Relaxed point defects in Na2CaCu2Ge2Se6 (C2)

Each is one defect in a periodic cell, named by the atoms that it adds and removes. Nearby atoms may have rearranged, and its site needn't be the most stable one. Unless it was free, the lattice is the bulk crystal's, which may come from another functional.

Cu in place of one Se atom (Ca4Cu9Ge8Na8Se23, charge -2, atomic moments summing to 0.5 μB), loosely relaxed in r2SCAN+rVV10:
52
Lattice="-5.607 -5.8892 7.7955 -5.607 5.8892 7.7955 -7.9986 -5.8892 -7.831" pbc="T T T"
Ge -7.976 -5.976 -6.636
Na -9.21 -4.092 -3.794
Se -7.903 -2.041 -2.071
Se -7.96 -6.072 -1.928
Se -11.277 -4.124 -1.796
Se -11.217 -8.063 -1.597
Cu -6.835 -4.046 -1.447
Ge -10.093 -6.009 -0.785
Ca -10.209 -1.827 -0.241
Ca -3.445 -2.037 -0.017
Ca -13.649 -7.787 0.055
Cu -10.962 -9.216 0.543
Cu -13.586 -4.009 1.417
Ge -7.094 -0.118 1.368
Cu -6.736 -3.936 1.465
Ge -9.804 -5.897 1.739
Se -9.028 -3.447 1.738
Se -12.38 -5.954 1.928
Se -12.388 -2 1.85
Se -5.562 -1.945 1.938
Se -12.727 -9.828 1.983
Se -2.217 -0.225 1.958
Na -11.233 -8.02 3.785
Na -11.188 -3.972 3.796
Na -4.537 -3.798 3.928
Na -7.836 -2.117 3.907
Na -7.763 1.89 3.904
Na -14.679 -2.146 3.96
Se -17.08 -6.05 5.471
Se -13.363 -4.069 5.74
Se -10.126 -6.066 5.796
Se -6.791 -0.116 5.841
Se -10.179 -2.052 5.861
Se -10.111 1.868 5.883
Se -6.759 3.816 5.922
Se -6.718 -3.94 5.963
Cu -15.594 -4.461 6.446
Cu -9.042 -4.054 6.398
Cu -5.577 1.835 6.508
Ge -9.053 -0.114 6.633
Ge -12.375 -6.047 6.684
Ca -12.459 -2.152 7.808
Cu -14.774 -4.99 8.767
Ge -9.076 -0.109 9.071
Cu -8.879 -4.067 9.216
Se -11.19 -4.07 9.591
Se -14.666 -2.733 9.604
Se -7.938 1.903 9.699
Se -7.863 -2.018 9.796
Se -11.36 -0.126 9.772
Na -10.196 -2.317 11.656
Ge -11.216 -0.08 14.343

Ge in place of one Na atom (Ca4Cu8Ge9Na7Se24, charge +1), relaxed in r2SCAN+rVV10:
52
Lattice="-5.607 -5.8892 7.7955 -5.607 5.8892 7.7955 -7.9986 -5.8892 -7.831" pbc="T T T"
Ge -7.977 -5.957 -6.592
Na -9.104 -3.922 -3.935
Se -11.375 -7.898 -2.118
Se -7.989 -6.043 -2.108
Se -8.002 -2.044 -1.995
Se -11.31 -3.96 -1.928
Cu -6.83 -4.033 -1.48
Ge -10.233 -5.973 -1.291
Ca -10.219 -1.995 -0.032
Ca -3.415 -1.991 0.014
Ge -10.182 -5.989 1.139
Ge -6.819 -0.078 1.153
Cu -6.75 -4.033 1.332
Cu -13.592 -3.999 1.476
Se -12.5 -9.844 1.85
Se -9.036 -7.936 1.844
Se -9.07 -3.988 1.785
Se -12.422 -6.007 1.941
Se -5.657 -2.013 1.892
Se -12.453 -2.001 2.041
Se -9.056 -0.122 1.953
Se -2.219 -0.155 2.066
Ge -14.693 -2.226 3.831
Na -11.282 -8.034 3.862
Na -11.193 -3.997 3.865
Na -4.626 -4.009 3.885
Na -7.91 -2.141 3.877
Na -7.913 1.942 3.871
Se -16.999 -6.016 5.773
Se -10.17 -6.025 5.781
Se -13.52 -3.96 5.81
Se -6.763 -0.123 5.793
Se -10.166 -2.014 5.852
Se -10.113 1.91 5.927
Se -6.783 3.834 5.904
Se -6.747 -3.996 5.965
Cu -15.847 -4.006 6.246
Cu -9.067 -4.026 6.418
Cu -5.614 1.85 6.39
Ge -12.43 -6.006 6.512
Ge -8.998 -0.081 6.591
Ca -12.407 -1.991 7.733
Ca -5.592 -1.993 7.776
Ge -8.996 -0.126 9.027
Cu -15.805 -4.032 9.14
Cu -8.987 -4.027 9.219
Se -11.309 -3.979 9.615
Se -7.81 -2.047 9.736
Se -7.921 1.928 9.734
Se -11.255 -0.144 9.762
Na -10.13 -2.159 11.681
Ge -11.241 -0.109 14.4

Ge in place of one Na atom (Ca4Cu8Ge9Na7Se24, charge -1), relaxed in r2SCAN+rVV10:
52
Lattice="-5.607 -5.8892 7.7955 -5.607 5.8892 7.7955 -7.9986 -5.8892 -7.831" pbc="T T T"
Ge -9.007 -4.105 -3.865
Se -8.178 -2.186 -2.687
Se -11.451 -7.885 -1.977
Se -7.955 -6.225 -2.015
Cu -7.01 -4.094 -1.965
Se -11.282 -3.966 -1.849
Ge -10.212 -6.013 -1.259
Ca -9.862 -1.904 -0.181
Ca -3.522 -2.023 -0.107
Ge -13.612 -0.18 1.137
Ge -10.153 -5.977 1.158
Cu -13.563 -4.026 1.299
Ge -6.713 0.124 1.291
Cu -6.75 -3.941 1.514
Se -9.08 -3.952 1.818
Se -12.333 -2.07 1.755
Se -2.286 -0.285 1.815
Se -12.616 -9.925 1.94
Se -9.056 -7.953 1.903
Se -12.409 -6.008 1.91
Se -5.618 -1.941 1.98
Se -9.033 -0.107 2.069
Na -14.694 -2.202 3.81
Na -11.2 -7.844 3.89
Na -11.355 -3.962 3.912
Na -4.479 -3.891 3.854
Na -7.905 -2.113 3.89
Na -7.945 1.959 3.941
Se -16.935 -5.953 5.794
Se -6.823 -0.119 5.828
Se -6.759 3.852 5.846
Se -10.288 -5.933 5.901
Se -6.698 -3.985 5.891
Se -10.179 -2.063 5.901
Se -10.243 1.906 5.854
Se -13.517 -3.865 5.965
Cu -15.834 -3.937 6.343
Cu -5.622 1.846 6.369
Cu -8.997 -4.036 6.464
Ge -9.09 -0.072 6.57
Ge -12.641 -6.048 6.682
Ca -5.627 -2.014 7.81
Ca -12.286 -2.169 7.955
Ge -9.01 -0.063 8.992
Cu -15.874 -4.062 9.329
Cu -8.907 -4.057 9.296
Se -7.885 1.944 9.596
Se -7.823 -1.992 9.699
Se -11.241 -0.081 9.819
Se -11.154 -3.899 10.069
Na -9.956 -2.024 11.781
Ge -11.209 -0.09 14.359

Ge in place of one Na atom (Ca4Cu8Ge9Na7Se24, charge -3), relaxed in r2SCAN+rVV10:
52
Lattice="-5.607 -5.8892 7.7955 -5.607 5.8892 7.7955 -7.9986 -5.8892 -7.831" pbc="T T T"
Ge -8.011 -6.047 -6.705
Ge -8.904 -4.089 -4.067
Se -8.101 -2.373 -2.505
Se -11.48 -7.871 -1.902
Se -11.275 -3.98 -1.91
Se -7.911 -6.237 -1.751
Cu -6.869 -4.14 -1.562
Ge -10.201 -5.99 -1.216
Ca -3.562 -2.106 -0.209
Ca -9.897 -1.934 -0.213
Ge -10.22 -5.951 1.195
Ge -6.669 0.149 1.207
Cu -13.606 -3.98 1.356
Cu -6.915 -3.86 1.378
Se -2.309 -0.321 1.705
Se -12.475 -9.918 1.75
Se -12.336 -2.031 1.752
Se -9.053 -7.896 1.945
Se -12.485 -5.99 1.932
Se -9.216 -3.898 1.886
Se -5.646 -1.951 1.896
Se -8.988 -0.117 1.981
Na -11.311 -7.887 3.825
Na -4.48 -3.867 3.793
Na -14.724 -2.052 3.841
Na -7.915 -2.056 3.888
Na -7.914 1.905 3.899
Na -11.41 -3.903 3.952
Se -10.216 1.936 5.593
Se -10.302 -5.954 5.8
Se -16.942 -5.943 5.758
Se -6.828 -0.127 5.83
Se -6.749 3.838 5.802
Se -6.716 -3.965 5.867
Se -10.176 -2.006 5.878
Se -13.534 -3.843 5.964
Cu -9.041 -4.021 6.32
Cu -15.844 -3.927 6.348
Cu -5.598 1.829 6.333
Ge -12.662 -6.061 6.606
Ge -9.121 0.05 6.65
Ca -5.796 -1.994 7.882
Ca -12.265 -2.109 7.976
Ge -8.954 -0.173 9.103
Cu -15.736 -4.038 9.205
Cu -8.935 -4.104 9.383
Se -7.92 2.044 9.577
Se -11.351 0.064 9.746
Se -11.174 -3.853 10.057
Se -7.562 -2.371 10.17
Na -9.99 -1.932 11.688
Ge -11.224 -0.09 14.31

Ge in place of one Na atom (Ca4Cu8Ge9Na7Se24, charge -2, atomic moments summing to 0.7 μB), relaxed in r2SCAN+rVV10:
52
Lattice="-5.607 -5.8892 7.7955 -5.607 5.8892 7.7955 -7.9986 -5.8892 -7.831" pbc="T T T"
Ge -9.057 -3.959 -4.069
Se -8.127 -2.289 -2.575
Se -11.446 -7.872 -1.945
Se -7.927 -6.173 -1.883
Se -11.288 -3.961 -1.919
Cu -6.892 -4.075 -1.654
Ge -10.199 -5.976 -1.252
Ca -9.892 -1.923 -0.21
Ca -3.547 -2.054 -0.144
Ge -13.612 -0.174 1.108
Ge -10.203 -5.954 1.166
Ge -6.706 0.143 1.23
Cu -13.588 -4.007 1.344
Cu -6.836 -3.897 1.378
Se -12.33 -2.056 1.742
Se -9.148 -3.924 1.844
Se -2.29 -0.32 1.769
Se -12.54 -9.937 1.863
Se -9.062 -7.912 1.912
Se -12.454 -6.004 1.936
Se -5.65 -1.943 1.931
Se -9.024 -0.115 2.007
Na -4.498 -3.853 3.827
Na -14.683 -2.101 3.847
Na -11.247 -7.911 3.864
Na -11.375 -3.927 3.931
Na -7.911 -2.087 3.883
Na -7.937 1.905 3.916
Se -10.285 -5.954 5.834
Se -16.943 -5.947 5.759
Se -6.797 -0.139 5.841
Se -10.187 1.906 5.76
Se -6.777 3.85 5.828
Se -6.701 -3.97 5.882
Se -13.518 -3.854 5.946
Se -10.161 -2.038 5.904
Cu -15.831 -3.938 6.335
Cu -5.616 1.85 6.333
Cu -9.015 -4.044 6.378
Ge -12.646 -6.058 6.621
Ge -9.063 -0.042 6.646
Ca -12.306 -2.101 7.93
Ca -5.675 -2.023 7.853
Ge -8.972 -0.102 9.099
Cu -15.795 -4.041 9.24
Cu -8.971 -4.13 9.307
Se -7.899 2.009 9.62
Se -11.308 0.001 9.78
Se -7.729 -2.223 9.936
Se -11.196 -3.853 10.038
Na -10.05 -1.967 11.737
Ge -11.219 -0.091 14.328

Ge in place of one Ca atom (Ca3Cu8Ge9Na8Se24, charge -4), relaxed in r2SCAN+rVV10:
52
Lattice="-5.607 -5.8892 7.7955 -5.607 5.8892 7.7955 -7.9986 -5.8892 -7.831" pbc="T T T"
Ge -8.052 -5.634 -6.158
Na -9.557 -4.233 -3.915
Se -11.344 -7.79 -2.41
Se -8.087 -5.956 -2.024
Se -7.957 -2.058 -1.79
Se -11.41 -3.925 -1.75
Cu -6.809 -4.082 -1.265
Ge -10.35 -6.017 -1.205
Ge -13.354 -8.15 -0.122
Ca -3.545 -2.201 -0.037
Ca -10.308 -1.781 0.044
Se -11.636 -9.734 0.969
Ge -10.249 -6.02 1.272
Cu -7.164 -3.828 1.327
Ge -6.642 -0.01 1.315
Cu -13.477 -4.067 1.41
Se -2.602 -0.327 1.812
Se -9.399 -3.855 1.888
Se -12.453 -1.981 1.927
Se -5.721 -2.078 1.977
Se -8.9 0.039 2.012
Se -8.818 -7.743 2.081
Se -12.463 -6.094 2.085
Na -11.418 -8.378 3.65
Na -14.744 -2.156 3.655
Na -4.505 -4.078 3.781
Na -11.472 -3.887 3.955
Na -7.961 -2.103 3.956
Na -7.898 1.906 4.032
Se -17.131 -6.074 5.705
Se -10.231 -6.048 5.723
Se -6.808 -0.153 5.834
Se -6.651 -3.974 5.948
Se -10.146 -2.117 5.929
Se -10.132 1.684 5.911
Se -6.86 3.92 5.982
Se -13.724 -3.983 6.195
Cu -8.974 -4.129 6.401
Cu -16.315 -3.937 6.471
Cu -5.766 1.871 6.496
Ge -12.404 -5.966 6.675
Ge -8.944 -0.238 6.925
Ca -12.386 -1.812 7.771
Cu -14.816 -3.783 8.447
Cu -8.932 -3.998 9.2
Se -7.136 -2.513 9.491
Ge -8.836 -0.459 9.466
Se -11.444 0.216 9.501
Se -7.808 1.836 9.559
Se -11.22 -3.787 9.678
Na -10.582 -1.773 11.621
Ge -11.272 -0.076 14.737

Ge in place of one Ca atom (Ca3Cu8Ge9Na8Se24, charge -3, atomic moments summing to 0.7 μB), relaxed in r2SCAN+rVV10:
52
Lattice="-5.607 -5.8892 7.7955 -5.607 5.8892 7.7955 -7.9986 -5.8892 -7.831" pbc="T T T"
Ge -8.037 -5.633 -6.145
Na -9.459 -4.212 -3.895
Se -11.426 -7.775 -2.352
Se -8.077 -5.993 -1.965
Se -8.02 -2.002 -1.908
Se -11.401 -3.927 -1.754
Cu -6.897 -4.014 -1.39
Ge -10.356 -6.02 -1.201
Ge -13.416 -8.105 -0.117
Ca -3.518 -2.091 -0.088
Ca -10.287 -1.831 0.045
Se -11.692 -9.667 1.025
Ge -10.257 -6.021 1.255
Ge -6.699 -0.112 1.285
Cu -6.931 -4.066 1.388
Cu -13.513 -3.985 1.388
Se -9.223 -3.925 1.807
Se -5.684 -2.148 1.941
Se -12.424 -1.958 1.948
Se -2.588 -0.351 1.888
Se -8.938 -0.013 2.015
Se -8.829 -7.734 2.07
Se -12.479 -6.013 2.061
Na -11.428 -8.252 3.66
Na -14.715 -2.147 3.759
Na -4.516 -4.101 3.862
Na -11.384 -3.87 3.873
Na -7.928 -2.153 3.929
Na -7.937 1.949 3.984
Se -10.26 -5.985 5.718
Se -17.116 -6.056 5.761
Se -6.82 -0.12 5.763
Se -10.167 -2.08 5.891
Se -10.2 1.795 5.877
Se -6.83 3.936 5.939
Se -6.669 -3.964 5.995
Se -13.763 -3.966 6.217
Cu -8.995 -4.084 6.42
Cu -16.376 -3.901 6.539
Cu -5.763 1.884 6.46
Ge -12.452 -5.955 6.641
Ge -8.988 -0.149 6.73
Ca -12.369 -1.9 7.801
Cu -14.858 -3.812 8.495
Cu -8.991 -4.073 9.241
Ge -8.82 -0.276 9.218
Se -7.38 -2.422 9.54
Se -7.844 1.938 9.585
Se -11.286 -3.91 9.702
Se -11.292 -0.082 9.75
Na -10.25 -2.078 11.742
Ge -11.266 -0.083 14.749

Ge in place of one Cu atom (Ca4Cu7Ge9Na8Se24, charge +1), relaxed in r2SCAN+rVV10:
52
Lattice="-5.607 -5.8892 7.7955 -5.607 5.8892 7.7955 -7.9986 -5.8892 -7.831" pbc="T T T"
Ge -7.99 -5.961 -6.658
Na -9.034 -3.946 -3.937
Se -11.355 -7.916 -1.956
Se -7.939 -6.012 -1.992
Se -11.237 -3.942 -1.959
Se -7.924 -2.028 -1.968
Cu -6.787 -4.025 -1.415
Ge -10.199 -5.968 -1.255
Ca -13.57 -7.931 -0.036
Ca -10.124 -1.961 -0.046
Ca -3.422 -1.961 -0.012
Ge -13.589 -4.015 0.742
Ge -10.161 -5.951 1.174
Ge -6.756 -0.093 1.204
Cu -6.75 -4.025 1.359
Se -12.441 -9.913 1.849
Se -9.065 -3.962 1.845
Se -9.037 -7.887 1.934
Se -12.45 -2.058 1.93
Se -5.609 -2.037 1.932
Se -12.411 -5.956 2.039
Se -9.01 -0.12 1.978
Se -2.211 -0.123 1.997
Na -11.259 -8.056 3.905
Na -11.244 -3.932 3.936
Na -4.535 -3.939 3.93
Na -7.907 -2.176 3.872
Na -14.692 -2.112 3.93
Na -7.892 1.919 3.85
Se -6.745 -0.189 5.714
Se -16.952 -6.016 5.758
Se -10.152 -5.998 5.782
Se -6.799 3.865 5.805
Se -13.499 -3.975 5.913
Se -6.705 -3.997 5.925
Se -10.161 -2.015 5.878
Se -10.077 1.921 5.906
Cu -5.595 1.84 6.22
Cu -15.816 -4.026 6.368
Cu -9.021 -4.012 6.403
Ge -8.974 -0.078 6.541
Ge -12.394 -5.974 6.572
Ca -12.396 -2.003 7.805
Ge -8.96 -0.106 8.97
Cu -15.727 -4.011 9.143
Cu -8.952 -4.019 9.184
Se -11.268 -3.983 9.671
Se -7.796 -2.023 9.718
Se -7.874 1.924 9.742
Se -11.192 -0.107 9.771
Na -10.08 -2.121 11.653
Ge -11.205 -0.115 14.338

Ge in place of one Cu atom (Ca4Cu7Ge9Na8Se24, charge +3), relaxed in r2SCAN+rVV10:
52
Lattice="-5.607 -5.8892 7.7955 -5.607 5.8892 7.7955 -7.9986 -5.8892 -7.831" pbc="T T T"
Ge -8.041 -5.971 -6.678
Na -9.037 -3.977 -3.937
Se -11.359 -7.914 -1.959
Se -7.936 -6.002 -2.015
Se -7.922 -2.022 -1.976
Se -11.246 -3.932 -1.869
Cu -6.802 -4.02 -1.412
Ge -10.186 -5.983 -1.269
Ca -13.555 -8.012 -0.031
Ca -10.077 -1.921 -0.016
Ca -3.46 -1.938 -0.047
Ge -13.574 -4.02 0.777
Ge -10.125 -5.928 1.151
Ge -6.743 -0.063 1.208
Cu -6.737 -4.018 1.356
Se -12.409 -9.991 1.863
Se -9.08 -7.893 1.944
Se -12.434 -5.905 1.936
Se -9.047 -3.95 1.853
Se -12.497 -2.102 1.868
Se -5.609 -2.028 1.943
Se -8.993 -0.085 2.006
Se -2.248 -0.125 1.981
Na -11.267 -8.093 3.909
Na -11.254 -3.92 3.923
Na -7.902 -2.164 3.888
Na -14.716 -2.113 3.923
Na -7.896 1.936 3.868
Na -4.551 -3.935 3.953
Se -10.172 -5.988 5.739
Se -16.937 -6.003 5.779
Se -6.742 -0.189 5.81
Se -6.76 3.832 5.845
Se -6.75 -4.028 5.924
Se -13.501 -3.944 5.921
Se -10.182 -2.027 5.868
Se -10.094 1.914 5.915
Cu -5.578 1.815 6.272
Cu -15.81 -4.015 6.366
Cu -9.054 -4.011 6.419
Ge -9.008 -0.089 6.535
Ge -12.403 -5.948 6.565
Ca -12.403 -1.97 7.827
Ge -8.948 -0.15 8.958
Cu -15.722 -4.007 9.072
Cu -8.963 -4.015 9.173
Se -7.802 1.905 9.637
Se -11.265 -3.952 9.684
Se -7.778 -2.045 9.717
Se -11.157 -0.069 9.806
Na -10.018 -2.12 11.663
Ge -11.195 -0.116 14.315

Ge in place of one Cu atom (Ca4Cu7Ge9Na8Se24, charge -1), loosely relaxed in r2SCAN+rVV10:
52
Lattice="-5.607 -5.8892 7.7955 -5.607 5.8892 7.7955 -7.9986 -5.8892 -7.831" pbc="T T T"
Ge -7.946 -5.952 -6.646
Na -9.029 -3.886 -3.998
Se -7.74 -6.006 -2.308
Se -11.17 -4.023 -2.052
Se -11.311 -7.862 -2.041
Se -7.91 -2.032 -1.936
Cu -6.73 -4.021 -1.517
Ge -9.933 -5.988 -1.296
Ca -10.173 -2.097 -0.052
Ca -3.408 -1.914 -0.093
Ca -13.341 -7.65 0.116
Ge -10.421 -6.099 1.113
Ge -13.58 -4.279 1.06
Ge -6.791 -0.093 1.194
Cu -6.802 -4.029 1.332
Se -9.126 -4.081 1.797
Se -12.411 -9.872 1.851
Se -8.969 -7.905 1.932
Se -5.617 -2.046 1.874
Se -12.461 -2.053 1.959
Se -9.04 -0.175 1.951
Se -2.199 -0.12 1.956
Se -13.234 -5.853 2.781
Na -11.259 -7.905 3.803
Na -7.931 -2.252 3.816
Na -7.858 1.972 3.841
Na -11.26 -3.973 3.87
Na -14.698 -2.202 3.872
Na -4.51 -3.912 3.953
Se -6.721 -0.176 5.709
Se -16.906 -6.016 5.771
Se -10.155 -5.947 5.778
Se -10.017 1.948 5.832
Se -10.143 -2.033 5.858
Se -6.658 3.792 5.907
Se -13.504 -3.91 5.984
Se -6.613 -3.912 6.023
Cu -15.838 -3.979 6.354
Cu -8.939 -4.001 6.39
Ge -8.96 -0.08 6.503
Cu -5.455 1.735 6.534
Ge -12.418 -5.937 6.57
Ca -12.465 -1.872 7.76
Ge -8.983 -0.107 8.933
Cu -9.032 -4.089 9.113
Cu -15.694 -4.002 9.188
Se -11.32 -3.954 9.617
Se -7.864 -2.098 9.569
Se -8.008 2.009 9.625
Se -11.204 -0.098 9.762
Na -10.033 -2.179 11.681
Ge -11.156 -0.094 14.355

Ge in place of one Cu atom (Ca4Cu7Ge9Na8Se24, charge -3), loosely relaxed in r2SCAN+rVV10:
52
Lattice="-5.607 -5.8892 7.7955 -5.607 5.8892 7.7955 -7.9986 -5.8892 -7.831" pbc="T T T"
Na -8.953 -3.655 -4.132
Se -7.83 -6.012 -2.272
Se -11.317 -7.843 -2.125
Se -11.18 -3.971 -2.146
Se -7.963 -2.058 -1.82
Ge -10.05 -5.942 -1.395
Cu -6.789 -4.052 -1.444
Ca -10.286 -2.031 -0.051
Ca -3.292 -1.914 0.027
Ge -10.298 -5.796 1.038
Ge -12.759 -4.996 1.089
Ge -6.854 -0.076 1.242
Cu -6.587 -3.948 1.321
Se -12.346 -9.46 1.537
Ge -13.276 -0.021 1.602
Se -8.901 -3.932 1.681
Se -12.408 -2.681 1.765
Se -9.014 -7.703 1.877
Se -5.558 -1.929 1.966
Se -9.128 -0.093 1.96
Se -2.195 -0.015 1.954
Se -13.323 -6.101 3.077
Na -14.592 -2.284 3.707
Na -11.295 -7.927 3.763
Na -7.944 -2.238 3.839
Na -11.295 -4.119 3.902
Na -4.53 -4.021 3.926
Na -7.932 2.175 3.885
Se -6.853 -0.08 5.504
Se -16.975 -5.998 5.782
Se -10.185 -2.014 5.809
Se -10.167 -5.967 5.879
Se -6.669 -4.073 5.941
Se -10.097 2.019 5.877
Se -13.561 -3.927 6.047
Se -6.566 3.713 6.065
Cu -15.905 -3.968 6.389
Cu -8.978 -3.973 6.431
Ge -9.02 -0.033 6.469
Ge -12.45 -5.959 6.616
Cu -5.414 1.543 6.655
Ca -5.657 -1.801 7.603
Ca -12.458 -1.892 7.724
Ge -8.979 -0.037 8.912
Cu -9.157 -4.116 9.098
Cu -15.636 -3.889 9.139
Se -7.971 -2.119 9.454
Se -11.431 -3.909 9.655
Se -11.224 -0.139 9.678
Se -8.056 1.953 9.678
Na -10.11 -2.085 11.691
Ge -11.141 -0.133 14.706

Ge in place of one Cu atom (Ca4Cu7Ge9Na8Se24, charge +2, atomic moments summing to 0.8 μB), relaxed in r2SCAN+rVV10:
52
Lattice="-5.607 -5.8892 7.7955 -5.607 5.8892 7.7955 -7.9986 -5.8892 -7.831" pbc="T T T"
Ge -8.019 -5.96 -6.669
Na -9.034 -3.963 -3.935
Se -11.359 -7.921 -1.957
Se -7.936 -6.009 -2.004
Se -7.921 -2.024 -1.979
Se -11.242 -3.94 -1.92
Cu -6.794 -4.023 -1.42
Ge -10.192 -5.98 -1.267
Ca -13.569 -7.98 -0.036
Ca -10.093 -1.94 -0.043
Ca -3.446 -1.946 -0.023
Ge -13.582 -4.007 0.775
Ge -10.146 -5.935 1.157
Ge -6.75 -0.083 1.206
Cu -6.751 -4.023 1.357
Se -9.062 -3.952 1.847
Se -12.422 -9.95 1.859
Se -9.061 -7.884 1.94
Se -12.474 -2.08 1.896
Se -5.612 -2.037 1.941
Se -12.435 -5.921 1.974
Se -9.002 -0.105 1.989
Se -2.23 -0.122 1.993
Na -11.265 -8.066 3.907
Na -11.245 -3.93 3.935
Na -4.533 -3.939 3.933
Na -7.904 -2.168 3.88
Na -14.704 -2.11 3.93
Na -7.9 1.924 3.864
Se -16.943 -6.014 5.761
Se -10.158 -5.993 5.763
Se -6.74 -0.187 5.768
Se -6.779 3.849 5.837
Se -13.497 -3.965 5.914
Se -6.722 -4.012 5.916
Se -10.167 -2.02 5.872
Se -10.085 1.921 5.911
Cu -5.584 1.83 6.265
Cu -15.81 -4.025 6.361
Cu -9.032 -4.01 6.408
Ge -8.992 -0.081 6.538
Ge -12.395 -5.965 6.568
Ca -12.399 -1.991 7.813
Ge -8.953 -0.135 8.963
Cu -15.721 -4.008 9.117
Cu -8.963 -4.017 9.185
Se -11.273 -3.971 9.682
Se -7.787 -2.037 9.724
Se -7.825 1.912 9.685
Se -11.175 -0.086 9.785
Na -10.066 -2.118 11.657
Ge -11.195 -0.11 14.325

Ge in place of one Cu atom (Ca4Cu7Ge9Na8Se24, charge -2, atomic moments summing to 0.7 μB), loosely relaxed in r2SCAN+rVV10:
52
Lattice="-5.607 -5.8892 7.7955 -5.607 5.8892 7.7955 -7.9986 -5.8892 -7.831" pbc="T T T"
Ge -7.876 -5.91 -6.397
Na -9.004 -3.847 -4.061
Se -7.771 -5.999 -2.322
Se -11.312 -7.863 -2.072
Se -11.181 -4.018 -2.091
Se -7.929 -2.035 -1.92
Cu -6.748 -4.023 -1.518
Ge -9.972 -5.979 -1.316
Ca -10.211 -2.112 -0.054
Ca -3.361 -1.905 -0.075
Ca -13.401 -7.592 0.043
Ge -10.41 -6.032 1.116
Ge -13.497 -4.421 1.084
Ge -6.806 -0.094 1.211
Cu -6.727 -4.016 1.33
Se -12.335 -9.622 1.766
Se -9.041 -4.051 1.757
Se -8.931 -7.832 1.922
Se -12.422 -2.336 1.921
Se -5.587 -2.022 1.893
Se -9.065 -0.17 1.946
Se -2.297 -0.087 1.95
Se -13.298 -5.975 2.842
Na -11.251 -7.892 3.796
Na -7.926 -2.273 3.814
Na -14.689 -2.183 3.819
Na -11.26 -4.066 3.852
Na -7.88 2.022 3.859
Na -4.506 -3.978 3.965
Se -6.76 -0.158 5.613
Se -16.929 -6.012 5.813
Se -10.158 -5.952 5.802
Se -10.154 -2.04 5.833
Se -10.039 1.966 5.842
Se -13.513 -3.921 5.977
Se -6.606 -3.942 6.027
Se -6.612 3.791 5.963
Cu -15.845 -3.974 6.37
Cu -8.932 -3.998 6.396
Ge -8.972 -0.077 6.467
Ge -12.429 -5.944 6.583
Cu -5.457 1.686 6.555
Ca -12.471 -1.871 7.724
Ge -8.967 -0.096 8.901
Cu -9.118 -4.081 9.095
Cu -15.627 -3.964 9.201
Se -7.903 -2.12 9.515
Se -11.39 -3.925 9.627
Se -7.995 1.991 9.62
Se -11.186 -0.119 9.722
Na -10.047 -2.14 11.693
Ge -11.145 -0.09 14.554

Ge in place of one Se atom (Ca4Cu8Ge9Na8Se23, charge +2), loosely relaxed in r2SCAN+rVV10:
52
Lattice="-5.607 -5.8892 7.7955 -5.607 5.8892 7.7955 -7.9986 -5.8892 -7.831" pbc="T T T"
Ge -7.848 -5.596 -6.311
Na -9.361 -3.935 -3.888
Se -7.97 -5.994 -2.087
Se -11.503 -7.882 -2.026
Se -8.041 -2.002 -2.036
Se -11.389 -3.924 -1.833
Cu -6.866 -3.967 -1.511
Ge -10.304 -5.968 -1.322
Ca -10.185 -1.937 -0.011
Ca -3.427 -1.896 0.023
Ge -10.104 -5.954 1.103
Ge -6.758 -0.106 1.235
Cu -13.662 -4.154 1.43
Cu -6.733 -3.972 1.379
Se -9.057 -3.941 1.805
Se -9.069 -7.926 1.872
Se -12.366 -6.046 1.894
Se -9.075 0.038 1.949
Se -12.505 -2.029 1.977
Se -5.598 -2.004 1.997
Se -2.208 -0.1 2.025
Ge -11.602 -0.332 3.666
Na -11.298 -8.007 3.807
Na -11.288 -4.097 3.812
Na -14.885 -2.167 3.845
Na -4.641 -4.058 3.942
Na -7.827 -2.199 3.893
Na -7.883 2.107 3.902
Se -10.214 -1.964 5.686
Se -6.833 -0.037 5.687
Se -17.054 -6.052 5.789
Se -10.246 -5.988 5.768
Se -10.153 2.001 5.9
Se -6.767 3.934 6.032
Cu -16.008 -4.01 6.136
Se -13.628 -3.952 6.07
Se -6.757 -3.963 6.057
Cu -9.081 -4.023 6.355
Ge -9.046 -0.004 6.532
Cu -5.694 1.89 6.472
Ge -12.472 -6.02 6.59
Ca -5.715 -1.814 7.701
Ca -12.359 -1.897 7.784
Cu -14.691 -3.955 8.27
Ge -9 -0.092 8.976
Cu -8.987 -4.055 9.165
Se -11.291 -3.951 9.607
Se -7.947 1.93 9.643
Se -7.849 -2.045 9.688
Se -11.24 -0.101 9.757
Na -10.211 -2.111 11.717
Ge -11.208 -0.04 14.646

Ge in place of one Se atom (Ca4Cu8Ge9Na8Se23, charge +4), relaxed in r2SCAN+rVV10:
52
Lattice="-5.607 -5.8892 7.7955 -5.607 5.8892 7.7955 -7.9986 -5.8892 -7.831" pbc="T T T"
Na -9.314 -3.931 -3.795
Se -11.538 -7.816 -1.96
Se -8.029 -5.956 -2.006
Se -8.021 -1.975 -2.047
Se -11.469 -4.009 -1.797
Cu -6.914 -3.965 -1.388
Ge -10.256 -5.968 -1.207
Ca -10.063 -2.281 0.022
Ca -3.501 -1.964 0.032
Ge -13.688 -0.288 1.105
Ge -6.776 -0.093 1.148
Ge -10.189 -5.985 1.218
Cu -13.667 -4.178 1.321
Cu -6.693 -4.017 1.398
Se -12.491 -2.142 1.83
Se -9.172 -0.071 1.874
Se -9.062 -7.892 2.038
Se -8.998 -4.081 1.968
Se -5.695 -1.976 2.018
Se -12.406 -5.999 2.073
Se -2.227 -0.035 2.063
Na -11.258 -3.901 3.912
Na -4.546 -3.859 3.92
Na -7.982 -2.165 3.936
Na -14.69 -2.091 3.895
Na -8.03 1.887 3.905
Na -11.247 -7.997 3.958
Se -10.205 -5.948 5.798
Se -6.898 -0.091 5.759
Se -6.902 3.843 5.844
Se -10.227 -2.018 5.91
Se -16.986 -6.056 6.045
Se -6.73 -3.892 6.004
Se -10.209 1.931 5.983
Se -13.604 -3.867 6.139
Cu -15.971 -3.878 6.236
Cu -9.048 -3.989 6.427
Cu -5.796 1.867 6.448
Ge -12.454 -5.983 6.532
Ge -9.109 -0.061 6.645
Ca -5.745 -1.753 7.818
Ca -12.327 -1.706 7.896
Ge -16.796 -4.844 8.373
Cu -14.572 -3.81 8.36
Ge -8.984 -0.076 9.083
Cu -9.078 -4.027 9.165
Se -11.39 -3.958 9.644
Se -7.916 1.963 9.712
Se -7.872 -2.075 9.787
Se -11.176 -0.063 9.985
Na -10.211 -2.288 11.708
Ge -11.394 -0.09 14.297
